Relaxed crystal structures

GaSb (P63mc), relaxed in r2SCAN+rVV10:
{"group": "P6_3mc", "cell": {"a": 4.301, "c": 7.094}, "sites": [["Ga", "2b", "1/3", "2/3", 0], ["Sb", "2b", "1/3", "2/3", 0.3737]]}

Cd2SbAs3 (C2), relaxed in r2SCAN+rVV10:
{"group": "C2", "cell": {"a": 9.691, "b": 7.807, "c": 4.78, "beta": 119.38}, "sites": [["Cd", "4c", 0.7344, 0, 0.3572], ["Sb", "2a", 0, 0.025, 0], ["As", "2b", 0, 0.4394, 0.5], ["As", "4c", 0.8167, 0.248, 0.0745]]}

Ga3AlSb2As2 (P-4m2), relaxed in r2SCAN+rVV10:
{"group": "P-4m2", "cell": {"a": 4.166, "c": 11.721}, "sites": [["Al", "1a", 0, 0, 0], ["As", "2g", 0, 0.5, 0.115], ["Ga", "2f", 0.5, 0.5, 0.232], ["Sb", "2g", 0, 0.5, 0.6337], ["Ga", "1d", 0, 0, 0.5]]}

Co4Sb9As3 (R3), relaxed in r2SCAN+rVV10:
{"group": "R3", "cell": {"a": 12.488, "c": 7.613}, "sites": [["Co", "3a", 0, 0, 0.5], ["Co", "9b", 0.8429, 0.6696, 0.1794], ["Sb", "9b", 0.161, 0.9874, 0.3261], ["Sb", "9b", 0.833, 0.008, 0.671], ["Sb", "9b", 0.9442, 0.2153, 0.893], ["As", "9b", 0.0597, 0.7798, 0.124]]}

Ir4Sb9As3 (R3), relaxed in r2SCAN+rVV10:
{"group": "R3", "cell": {"a": 12.893, "c": 7.851}, "sites": [["Ir", "3a", 0, 0, 0.5], ["Ir", "9b", 0.8415, 0.6693, 0.1781], ["Sb", "9b", 0.1618, 0.9822, 0.3269], ["Sb", "9b", 0.8331, 0.0142, 0.6708], ["Sb", "9b", 0.9404, 0.2145, 0.8845], ["As", "9b", 0.0627, 0.7819, 0.1303]]}

Ir2Sb5As (C2/m), relaxed in r2SCAN:
{"group": "I2/m", "cell": {"a": 9.235, "b": 9.08, "c": 9.302, "beta": 89.5}, "sites": [["Ir", "4f", 0.25, 0.25, 0.75], ["Ir", "4e", 0.25, 0.25, 0.25], ["As", "4i", 0.1555, 0, 0.3403], ["Sb", "4i", 0.8572, 0, 0.3462], ["Sb", "8j", 0.0009, 0.339, 0.1523], ["Sb", "8j", 0.3403, 0.1549, 0.0001]]}

Ir4Sb9As3 (R3), relaxed in r2SCAN:
{"group": "R3", "cell": {"a": 12.885, "c": 7.942}, "sites": [["Ir", "3a", 0, 0, 0.5], ["Ir", "9b", 0.8327, 0.6715, 0.1849], ["As", "9b", 0.1633, 0.99, 0.3421], ["Sb", "9b", 0.834, 0.0097, 0.6825], ["Sb", "9b", 0.9344, 0.2184, 0.8847], ["Sb", "9b", 0.0655, 0.7929, 0.1451]]}

Ga4Al2Sb5As (P3m1), relaxed in r2SCAN+rVV10:
{"group": "P3m1", "cell": {"a": 4.258, "c": 21.059}, "sites": [["Al", "1b", "1/3", "2/3", 0], ["As", "1b", "1/3", "2/3", 0.1176], ["Al", "1c", "2/3", "1/3", 0.1515], ["Sb", "1c", "2/3", "1/3", 0.2785], ["Ga", "1b", "1/3", "2/3", 0.3223], ["Sb", "1b", "1/3", "2/3", 0.4479], ["Ga", "1c", "2/3", "1/3", 0.4912], ["Sb", "1c", "2/3", "1/3", 0.6169], ["Ga", "1b", "1/3", "2/3", 0.6603], ["Sb", "1b", "1/3", "2/3", 0.786], ["Ga", "1c", "2/3", "1/3", 0.8293], ["Sb", "1c", "2/3", "1/3", 0.955]]}

Ga7AlSb4As4 (P-42m), relaxed in r2SCAN+rVV10:
{"group": "P-42m", "cell": {"a": 5.887, "c": 11.731}, "sites": [["Al", "1a", 0, 0, 0], ["Ga", "1d", 0.5, 0.5, 0], ["As", "4n", 0.2501, 0.2501, 0.1155], ["Ga", "4m", 0, 0.5, 0.2321], ["Sb", "4n", 0.2499, 0.2499, 0.6337], ["Ga", "1c", 0, 0, 0.5], ["Ga", "1b", 0.5, 0.5, 0.5]]}

Ga2SbAs (Pmn21), relaxed in r2SCAN+rVV10:
{"group": "Pmn2_1", "cell": {"a": 4.157, "b": 8.319, "c": 5.861}, "sites": [["Ga", "2a", 0, 0.1397, 0], ["As", "2a", 0, 0.3844, 0.7682], ["Ga", "2a", 0, 0.6129, 0.0343], ["Sb", "2a", 0, 0.8687, 0.7678]]}

Ga7AlSb4As4 (Pm), relaxed in r2SCAN+rVV10:
{"group": "Pm", "cell": {"a": 11.729, "b": 4.159, "c": 8.323, "beta": 90.04}, "sites": [["Ga", "1a", 0, 0, 0.1397], ["Ga", "1a", 0.5003, 0, 0.1399], ["As", "1a", 0.3848, 0, 0.3844], ["As", "1a", 0.8843, 0, 0.3844], ["Al", "1a", 0.0186, 0, 0.6115], ["Ga", "1a", 0.5179, 0, 0.6131], ["Sb", "1a", 0.3844, 0, 0.8688], ["Sb", "1a", 0.8844, 0, 0.8687], ["Ga", "1b", 0.2506, 0.5, 0.8602], ["Ga", "1b", 0.7503, 0.5, 0.8613], ["As", "1b", 0.1346, 0.5, 0.615], ["As", "1b", 0.6348, 0.5, 0.6161], ["Ga", "1b", 0.268, 0.5, 0.3865], ["Ga", "1b", 0.7672, 0.5, 0.3868], ["Sb", "1b", 0.1342, 0.5, 0.131], ["Sb", "1b", 0.6339, 0.5, 0.1315]]}

Ga7AlSb4As4 (P2), relaxed in r2SCAN+rVV10:
{"group": "P2", "cell": {"a": 5.881, "b": 5.886, "c": 11.73, "beta": 90.02}, "sites": [["Al", "1a", 0, 0.228, 0], ["Ga", "1c", 0.5, 0.7804, 0], ["Ga", "1d", 0.5, 0.7309, 0.5], ["Ga", "1b", 0, 0.2808, 0.5], ["Ga", "2e", 0.4752, 0.2559, 0.2504], ["Ga", "2e", 0.0243, 0.7555, 0.2504], ["As", "2e", 0.2502, 0.005, 0.1255], ["As", "2e", 0.2497, 0.5056, 0.3752], ["Sb", "2e", 0.2499, 0.006, 0.6247], ["Sb", "2e", 0.2506, 0.5058, 0.8749]]}

Ga7AlSb4As4 (Pm), relaxed in r2SCAN+rVV10:
{"group": "Pm", "cell": {"a": 5.856, "b": 4.157, "c": 16.685, "beta": 90}, "sites": [["Ga", "1a", 0, 0, 0], ["Sb", "1b", 0.2663, 0.5, 0.0043], ["Ga", "1b", 0.5013, 0.5, 0.1381], ["Sb", "1a", 0.7644, 0, 0.1344], ["Ga", "1a", 0.0012, 0, 0.2675], ["Sb", "1b", 0.2643, 0.5, 0.2711], ["Ga", "1b", 0.4996, 0.5, 0.4056], ["Sb", "1a", 0.7659, 0, 0.4013], ["Ga", "1a", 0.0316, 0, 0.5288], ["As", "1b", 0.2683, 0.5, 0.5278], ["Al", "1b", 0.5311, 0.5, 0.6436], ["As", "1a", 0.7709, 0, 0.645], ["Ga", "1a", 0.0298, 0, 0.7624], ["As", "1b", 0.2709, 0.5, 0.7605], ["Ga", "1b", 0.531, 0.5, 0.8767], ["As", "1a", 0.7675, 0, 0.8781]]}
